Computed properties of Y2HfZrRh12 (I4/mmm)

This crystal was built from ScZrRh6 (P4/mmm; itself a constructed crystal) by replacing 50% of the Zr by Hf in an ordered pattern, then replacing Sc by Y.

How was it computed?
The geometry is from r2SCAN (VASP, 450 eV cutoff) under symmetry constraints. Values from PBEsol (Quantum ESPRESSO) and the machine-learned potential PET-OMat-S follow a separate relaxation.

Computing times, on virtual CPUs of a shared Intel Xeon server
Method | k-points | One run
r2SCAN (VASP) | 6×6×6 | not given
r2SCAN (GPAW) | 6×6×6 | 13 min on 8 CPUs
PBEsol (Quantum ESPRESSO) | 6×6×6 | not given
v2-sregTM (VASP) | 6×6×6 | not given
PET-OMat-S | n/a | under 1 s on 1 CPU
One run is the wall time to compute the 16-atom cell from scratch, at fixed geometry with those k-points, plus any analysis of its bands, orbitals and charges, which differs between methods.

The density of states is a broadened average over interpolated bands, and can be 20% or more from the value at the Fermi level itself. The k-mesh alone can make changes of about 3% in the density of states, so its trend here is hardly resolved.

Where are the atoms?
data_Y2HfZrRh12
_symmetry_space_group_name_H-M 'I4/mmm'
_symmetry_Int_Tables_number 139
_cell_length_a 7.97
_cell_length_b 7.97
_cell_length_c 7.896
_cell_angle_alpha 90
_cell_angle_beta 90
_cell_angle_gamma 90
loop_
_atom_site_label
_atom_site_fract_x
_atom_site_fract_y
_atom_site_fract_z
Y1 0 0.5 0
Hf1 0 0 0
Zr1 0 0 0.5
Rh1 0.2488 0.2488 0
Rh2 0 0.2404 0.2487

What is known of its stability?
At 0 K, PET-OMat-S finds no imaginary vibration at the zone centre.

What does the calculation predict?
Property | Method and value
Formation energy (eV/atom) | r2SCAN gives −0.650, PBEsol gives −0.584, PET-OMat-S gives −0.592
Volume per atom (Å³) | r2SCAN gives 15.67, PBEsol gives 15.35, PET-OMat-S gives 15.93
Bulk modulus (GPa) | PET-OMat-S gives 171
Density of states within 0.4 eV of E_F (states/eV per atom) | r2SCAN gives 0.85, PBEsol gives 0.94

It has no band gap in r2SCAN, and the states at the Fermi level are mainly Rh d.